Relaxed structures: P63/mmc Co(10-10) on Cmcm ScGe2(010)

3 cells of Co(10-10) on 2 of ScGe2(010), with [0001] along [100]; the film is strained by +2.1% and −3.4% in the plane and +0.7% along its normal. The learned potential PET-MAD placed the film on the substrate, for up to three pairs of terminations. DFT then relaxed up to 6 Å on each side of the interface, with the rest of the substrate held and the rest of the film rigid, and the same atoms of each slab alone.

The interface (Co36Ge16Sc8), relaxed in r2SCAN+rVV10:
60
Lattice="0 3.8681 0 -7.5549 0 0 0 0 40.32" pbc="T T F"
Ge -4.716 0.009 7.299
Ge -0.939 0.009 7.299
Ge -6.612 1.933 7.291
Ge -2.835 1.933 7.291
Sc -4.723 1.933 9.567
Sc -0.946 1.933 9.567
Ge -6.61 0 10.154
Ge -2.832 0 10.154
Ge -4.722 0 11.87
Ge -0.944 0 11.87
Sc -6.611 1.934 12.56
Sc -2.833 1.934 12.56
Ge -6.611 0 14.745
Ge -2.833 0 14.745
Ge -4.722 1.934 14.785
Ge -0.944 1.934 14.785
Sc -0.945 3.864 16.945
Sc -4.722 3.864 16.994
Ge -6.572 1.93 17.504
Ge -2.872 1.93 17.505
Ge -0.944 1.928 19.135
Ge -4.721 1.928 19.454
Sc -6.671 3.862 19.812
Sc -2.772 3.862 19.813
Co -0.94 1.924 21.546
Co -5.965 1.924 21.65
Co -3.47 1.924 21.649
Co -4.717 3.858 22.283
Co -7.282 3.857 22.381
Co -2.151 3.857 22.38
Co -7.239 1.923 23.755
Co -4.717 1.923 23.759
Co -2.196 1.923 23.755
Co -5.96 3.856 24.433
Co -3.474 3.856 24.432
Co -0.94 3.856 24.471
Co -5.976 1.922 25.887
Co -3.458 1.922 25.887
Co -0.94 1.922 25.887
Co -7.23 3.856 26.583
Co -4.717 3.856 26.581
Co -2.204 3.856 26.583
Co -7.235 1.922 28.014
Co -4.717 1.922 28.014
Co -2.198 1.922 28.014
Co -5.976 3.856 28.73
Co -3.458 3.856 28.73
Co -0.939 3.856 28.73
Co -5.976 1.922 30.164
Co -3.458 1.922 30.164
Co -0.939 1.922 30.164
Co -7.235 3.856 30.881
Co -4.717 3.856 30.881
Co -2.198 3.856 30.881
Co -7.235 1.922 32.315
Co -4.717 1.922 32.315
Co -2.198 1.922 32.315
Co -5.976 3.856 33.031
Co -3.458 3.856 33.031
Co -0.939 3.856 33.031

The strained slab of P63/mmc Co(10-10) alone (Co36), relaxed in r2SCAN+rVV10:
36
Lattice="0 3.8681 0 -7.5549 0 0 0 0 25.6" pbc="T T F"
Co -5.976 1.923 7.16
Co -3.457 1.923 7.16
Co -0.939 1.923 7.16
Co -7.235 3.857 7.779
Co -4.716 3.857 7.779
Co -2.198 3.857 7.779
Co -7.235 1.923 9.233
Co -4.716 1.923 9.233
Co -2.198 1.923 9.233
Co -5.976 3.857 9.924
Co -3.457 3.857 9.924
Co -0.939 3.857 9.924
Co -5.976 1.923 11.383
Co -3.457 1.923 11.383
Co -0.939 1.923 11.383
Co -7.235 3.857 12.079
Co -4.716 3.857 12.079
Co -2.198 3.857 12.079
Co -7.235 1.923 13.517
Co -4.716 1.923 13.517
Co -2.198 1.923 13.517
Co -5.976 3.857 14.234
Co -3.457 3.857 14.234
Co -0.939 3.857 14.234
Co -5.976 1.923 15.667
Co -3.457 1.923 15.667
Co -0.939 1.923 15.667
Co -7.235 3.857 16.384
Co -4.716 3.857 16.384
Co -2.198 3.857 16.384
Co -7.235 1.923 17.818
Co -4.716 1.923 17.818
Co -2.198 1.923 17.818
Co -5.976 3.857 18.535
Co -3.457 3.857 18.535
Co -0.939 3.857 18.535

The interface (Co36Ge16Sc8), relaxed in r2SCAN+rVV10:
60
Lattice="0 3.8681 0 -7.5549 0 0 0 0 40.32" pbc="T T F"
Sc -4.727 0.001 7.289
Sc -0.95 0.001 7.289
Ge -6.616 1.934 7.508
Ge -2.838 1.934 7.508
Ge -4.723 1.931 9.341
Ge -0.946 1.931 9.341
Sc -6.613 3.862 10.074
Sc -2.835 3.862 10.074
Ge -6.611 1.934 12.226
Ge -2.833 1.934 12.226
Ge -4.722 0 12.267
Ge -0.944 0 12.267
Sc -4.722 1.934 14.451
Sc -0.944 1.934 14.451
Ge -6.611 0 15.142
Ge -2.833 0 15.142
Ge -4.723 0.006 16.809
Ge -0.948 0.006 16.808
Sc -6.616 1.942 17.524
Sc -2.835 1.937 17.534
Ge -2.857 3.853 19.514
Ge -6.615 0.013 19.57
Ge -4.756 1.97 19.959
Ge -0.932 1.97 19.977
Co -5.261 0.077 21.537
Co -0.364 0.077 21.557
Co -2.804 0.1 21.801
Co -6.59 2.017 22.272
Co -4.086 2.025 22.376
Co -1.546 2.025 22.385
Co -6.59 0.086 23.654
Co -4.095 0.09 23.813
Co -1.537 0.091 23.828
Co -5.356 2.024 24.456
Co -2.817 2.025 24.471
Co -0.271 2.024 24.457
Co -5.35 0.091 25.893
Co -2.818 0.092 25.92
Co -0.281 0.091 25.896
Co -6.593 2.025 26.607
Co -4.082 2.026 26.594
Co -1.552 2.026 26.594
Co -6.594 0.091 28.03
Co -4.075 0.091 28.03
Co -1.557 0.091 28.03
Co -5.335 2.026 28.747
Co -2.816 2.026 28.747
Co -0.298 2.026 28.747
Co -5.335 0.091 30.181
Co -2.816 0.091 30.181
Co -0.298 0.091 30.181
Co -6.594 2.026 30.898
Co -4.075 2.026 30.898
Co -1.557 2.026 30.898
Co -6.594 0.091 32.332
Co -4.075 0.091 32.332
Co -1.557 0.091 32.332
Co -5.335 2.026 33.048
Co -2.816 2.026 33.048
Co -0.298 2.026 33.048
